Relaxed surfaces of CsBa3Nb4O13 (P4/mmm)

Miller indices refer to the conventional cell with roughly a = 4.0 Å, c = 19.8 Å. A slab's termination, or an adsorbate's site, needn't be the most stable one. Unless it was free, the lattice is the bulk crystal's, which may come from another functional.

A (101) slab (9 Ba, 3 Cs, 12 Nb and 39 O atoms), relaxed in r2SCAN with the first 24 atoms held:
63
Lattice="4.015 0 0 0 20.2638 0 0 0 29.1131" pbc="T T F"
Nb 0 12.168 12.472
O 2.007 12.57 12.553
Ba 2.007 3.099 12.687
O 0 14.73 12.989
O 0 4.909 13.052
Nb 0 16.586 13.365
O 2.007 16.686 13.385
Cs 2.007 8.541 13.787
O 0 18.673 13.787
O 2.007 0.396 14.188
Nb 0 0.496 14.208
O 0 12.173 14.521
O 0 2.352 14.584
Ba 2.007 13.982 14.887
O 2.007 4.511 15.02
Nb 0 4.913 15.101
O 0 6.627 15.448
O 0 16.288 15.353
Ba 2.007 18.275 15.754
O 0 9.659 16.061
O 0 -0.002 16.156
Nb 0 11.373 16.407
O 2.007 11.775 16.488
Ba 2.007 2.304 16.622
O 0 11.472 8.263
O 2.007 13.523 8.592
Nb 0 13.158 8.712
O 0 15.633 9.027
O 2.007 17.596 9.4
Nb 0 17.444 9.473
Cs 2.007 9.505 9.784
O 0 19.575 9.809
O 2.007 1.242 10.227
Nb 0 1.277 10.316
O 0 3.204 10.543
O 0 13.056 10.617
O 0 7.057 10.757
Ba 2.007 14.912 10.935
O 2.007 5.114 11.043
Nb 0 5.328 11.135
O 0 17.117 11.368
Ba 2.007 19.118 11.744
O 0 10.454 12.05
O 0 0.862 12.181
O 0 4.108 16.919
O 0 13.952 16.906
Nb 0 15.779 17.397
O 2.007 15.887 17.373
Cs 2.007 7.728 17.701
O 0 17.867 17.727
O 2.007 19.838 18.168
Nb 0 19.939 18.248
O 0 11.554 18.322
O 0 1.539 18.512
Ba 2.007 13.062 18.734
O 2.007 3.845 18.819
Nb 0 4.295 18.977
O 0 6.029 19.237
O 0 15.549 19.296
Ba 2.007 17.487 19.676
O 0 19.376 20.068
Ba 2.007 1.834 20.472
O 0 3.368 20.642

A (102) slab (9 Ba, 3 Cs, 12 Nb and 39 O atoms), relaxed in r2SCAN with the first 24 atoms held:
63
Lattice="4.015 0 0 0 21.4238 0 0 0 27.4394" pbc="T T F"
O 2.007 15.03 11.625
O 0 4.763 11.805
O 0 10.385 11.912
Ba 2.007 0.298 12.165
O 0 16.909 12.385
Ba 2.007 12.097 12.604
O 0 2.01 12.857
O 0 7.632 12.965
O 2.007 18.789 13.145
Nb 0 18.883 13.183
O 0 14.277 13.486
Nb 0 9.252 13.62
O 2.007 9.632 13.773
O 0 20.639 13.892
Cs 2.007 5.445 14.246
Ba 2.007 16.157 14.246
O 0 11.675 14.599
O 2.007 1.257 14.718
Nb 0 1.638 14.872
O 0 18.036 15.006
Nb 0 13.431 15.309
O 2.007 13.525 15.347
O 0 3.258 15.527
O 0 8.88 15.635
O 0 0.336 8.168
Ba 2.007 1.944 8.31
O 0 11.897 8.423
O 0 18.678 8.576
Ba 2.007 13.369 8.873
O 0 3.228 9.287
O 0 9.011 9.273
Nb 0 20.292 9.326
O 2.007 20.603 9.628
O 0 15.71 9.784
Nb 0 10.667 9.872
O 2.007 11.059 10.118
Ba 2.007 17.538 10.248
Cs 2.007 7.201 10.551
O 0 13.154 10.931
O 2.007 2.597 10.994
Nb 0 3.143 11.167
O 0 19.756 11.28
Nb 0 14.938 11.509
Ba 2.007 20.055 15.862
O 0 15.3 16.137
Ba 2.007 10.627 16.282
O 0 0.488 16.538
O 2.007 17.257 16.834
Nb 0 17.405 17.11
O 0 6.178 17.188
Nb 0 7.944 17.333
O 0 12.681 17.311
O 2.007 8.175 17.5
O 0 19.198 17.62
Cs 2.007 3.675 17.957
Ba 2.007 14.732 18.029
Nb 0 0.01 18.377
O 0 9.831 18.435
O 2.007 21.08 18.427
O 0 16.37 18.615
Nb 0 11.606 18.911
O 2.007 11.934 19.148
O 0 1.575 19.159

A (100) slab (9 Ba, 3 Cs, 12 Nb and 39 O atoms), relaxed in r2SCAN with the first 21 atoms held:
63
Lattice="4.015 0 0 0 19.862 0 0 0 26.4174" pbc="T T F"
O 0 0 12.205
O 2.007 2.027 12.205
Nb 0 2.129 12.205
O 0 4.023 12.205
O 2.007 6.226 12.205
Nb 0 6.636 12.205
O 0 8.384 12.205
O 0 11.478 12.205
Nb 0 13.226 12.205
O 2.007 13.636 12.205
O 0 15.839 12.205
Nb 0 17.733 12.205
O 2.007 17.835 12.205
Ba 2.007 0 14.212
O 0 2.027 14.212
Ba 2.007 4.379 14.212
O 0 6.226 14.212
Cs 2.007 9.931 14.212
O 0 13.636 14.212
Ba 2.007 15.483 14.212
O 0 17.835 14.212
O 0 8.009 7.972
O 0 11.854 7.972
O 0 0 8.116
O 2.007 1.978 8.142
O 0 3.953 8.11
O 2.007 5.986 8.134
O 2.007 13.876 8.134
O 0 15.909 8.11
O 2.007 17.884 8.142
Nb 0 2.074 8.224
Nb 0 17.788 8.224
Nb 0 6.297 8.289
Nb 0 13.565 8.289
Cs 2.007 9.931 9.39
Ba 2.007 0 10.119
O 0 2.033 10.145
O 0 17.829 10.145
Ba 2.007 4.245 10.18
O 0 6.141 10.189
O 0 13.721 10.189
Ba 2.007 15.617 10.18
O 0 0 16.226
O 0 4.022 16.2
O 2.007 6.23 16.177
Nb 0 6.63 16.233
Nb 0 13.233 16.233
O 2.007 13.632 16.177
O 0 15.84 16.2
O 2.007 2.044 16.273
Nb 0 2.113 16.306
O 0 8.407 16.32
O 0 11.455 16.32
Nb 0 17.749 16.306
O 2.007 17.818 16.273
Cs 2.007 9.931 17.891
Ba 2.007 4.447 18.12
O 0 6.063 18.059
O 0 13.799 18.059
Ba 2.007 15.415 18.12
Ba 2.007 0 18.222
O 0 1.965 18.218
O 0 17.897 18.218

A (110) slab (12 Ba, 4 Cs, 16 Nb and 52 O atoms), relaxed in r2SCAN with the first 34 atoms held:
84
Lattice="5.678 0 0 0 19.862 0 0 0 27.736" pbc="T T F"
O 0 0 12.449
Ba 2.839 0 12.449
Nb 0 2.129 12.449
O 0 4.023 12.449
Ba 2.839 4.379 12.449
Nb 0 6.636 12.449
O 0 8.384 12.449
Cs 2.839 9.931 12.449
O 0 11.478 12.449
Nb 0 13.226 12.449
Ba 2.839 15.483 12.449
O 0 15.839 12.449
Nb 0 17.733 12.449
O 1.42 2.027 13.868
O 4.259 2.027 13.868
O 1.42 6.226 13.868
O 4.259 6.226 13.868
O 1.42 13.636 13.868
O 4.259 13.636 13.868
O 1.42 17.835 13.868
O 4.259 17.835 13.868
Ba 0 0 15.288
O 2.839 0 15.288
Nb 2.839 2.129 15.288
O 2.839 4.023 15.288
Ba 0 4.379 15.288
Nb 2.839 6.636 15.288
O 2.839 8.384 15.288
Cs 0 9.931 15.288
O 2.839 11.478 15.288
Nb 2.839 13.226 15.288
Ba 0 15.483 15.288
O 2.839 15.839 15.288
Nb 2.839 17.733 15.288
O 2.295 6.33 8.273
O 4.376 17.726 8.312
O 4.477 2.164 8.431
O 2.929 12.426 8.496
Ba 0.128 4.471 9.314
Ba 0.045 0.064 9.446
O 2.864 15.529 9.353
Cs 5.657 10.256 9.455
Ba 0.059 15.864 9.522
Nb 3 17.936 9.483
O 2.808 19.851 9.503
Nb 3.052 2.178 9.583
O 2.687 3.972 9.684
Nb 2.853 13.667 9.75
O 2.822 8.709 9.844
Nb 2.778 6.912 9.88
O 1.283 1.975 10.939
O 4.363 6.229 10.856
O 1.366 13.565 10.935
O 1.331 17.766 10.894
O 1.391 6.259 11.033
O 4.31 13.59 10.964
O 4.143 17.676 11.087
O 4.136 1.976 11.157
O 1.393 2.164 16.636
O 4.3 2.197 16.634
O 1.407 13.56 16.623
O 1.426 17.829 16.589
O 4.291 17.853 16.553
O 1.473 6.29 16.734
O 4.205 6.309 16.731
O 4.072 13.594 16.818
O 5.607 11.281 17.841
Nb 5.677 6.335 17.939
Nb 0.034 13.077 17.851
O 5.628 15.647 17.867
O 5.624 19.772 18.079
Nb 5.578 17.488 18.242
Nb 5.631 1.764 18.294
Ba 2.807 3.872 18.425
Cs 2.752 9.896 18.382
O 5.663 4.599 18.558
Ba 2.638 15.465 18.68
Ba 2.764 19.606 18.717
O 0.025 7.683 19.081
O 1.382 2.036 19.369
O 4.212 2.029 19.379
O 4.141 17.527 19.351
O 1.332 17.576 19.372
O 0.655 13.512 19.464

A (112) slab (12 Ba, 4 Cs, 16 Nb and 52 O atoms), relaxed in r2SCAN with the first 30 atoms held:
84
Lattice="5.678 0 0 0 20.6577 0 0 0 27.2987" pbc="T T F"
O 0 2.307 11.679
Ba 2.839 2.65 11.777
Ba 0 14.106 12.099
O 2.839 14.449 12.197
Nb 0 4.82 12.397
O 1.42 -0.002 12.495
O 4.259 -0.002 12.495
Nb 2.839 16.27 12.718
O 0 6.5 12.878
O 1.42 11.94 12.957
O 4.259 11.94 12.957
Cs 2.839 7.988 13.303
Ba 0 18.317 13.303
O 2.839 18.317 13.303
O 1.42 4.035 13.649
O 4.259 4.035 13.649
O 0 9.475 13.728
Nb 2.839 20.364 13.888
O 1.42 15.977 14.111
O 4.259 15.977 14.111
Nb 0 11.156 14.209
O 2.839 1.527 14.409
Ba 0 1.87 14.507
Ba 2.839 13.326 14.829
O 0 13.669 14.927
Nb 2.839 4.039 15.127
O 1.42 19.876 15.225
O 4.259 19.876 15.225
Nb 0 15.489 15.447
O 2.839 5.72 15.607
O 3.749 2.444 7.414
O 0.002 12.52 7.479
O 2.334 5.162 8.297
Nb 2.977 1.298 8.556
Ba 0.063 3.593 8.68
O 1.443 17.383 8.742
O 4.253 17.392 8.756
Nb 0.003 13.065 9.123
Ba 2.848 15.319 9.228
O 0.003 14.954 9.331
O 1.323 1.063 9.605
O 4.211 0.696 9.788
Nb 0.015 17.277 9.833
Nb 2.775 5.669 9.957
O 2.759 7.43 10.156
O 1.506 12.602 10.185
O 4.178 12.603 10.185
Ba 2.852 19.015 10.401
Cs 5.669 8.9 10.583
O 0.047 19.099 10.587
O 4.357 4.808 10.752
O 1.383 4.775 10.925
Nb 0.033 0.513 11.143
O 2.839 10.187 11.183
O 1.414 16.663 11.376
O 4.261 16.686 11.38
Nb 2.839 11.868 11.598
O 1.404 11.24 15.573
O 4.272 11.239 15.57
O 2.829 8.466 15.971
O 5.659 17.419 16.045
Cs 5.672 7.549 16.054
Ba 2.825 17.659 16.075
O 1.509 3.234 16.433
O 4.175 3.232 16.423
Nb 2.84 10.055 16.786
Nb 5.675 19.64 16.766
O 4.243 15.184 16.925
O 0.007 0.799 17.035
O 1.373 15.231 17.023
Ba 2.841 0.911 17.46
Nb 5.675 3.646 17.617
Ba 5.677 11.812 17.835
O 1.357 19.01 17.894
O 4.282 19.037 17.886
O 1.474 9.875 17.994
O 4.219 9.86 17.976
O 5.674 5.381 18.06
Nb 2.848 14.666 18.089
O 2.854 12.855 18.226
Cs 2.833 6.919 18.632
Ba 5.586 17.064 18.835
O 5.654 2.717 19.114
O 3.04 15.75 19.534
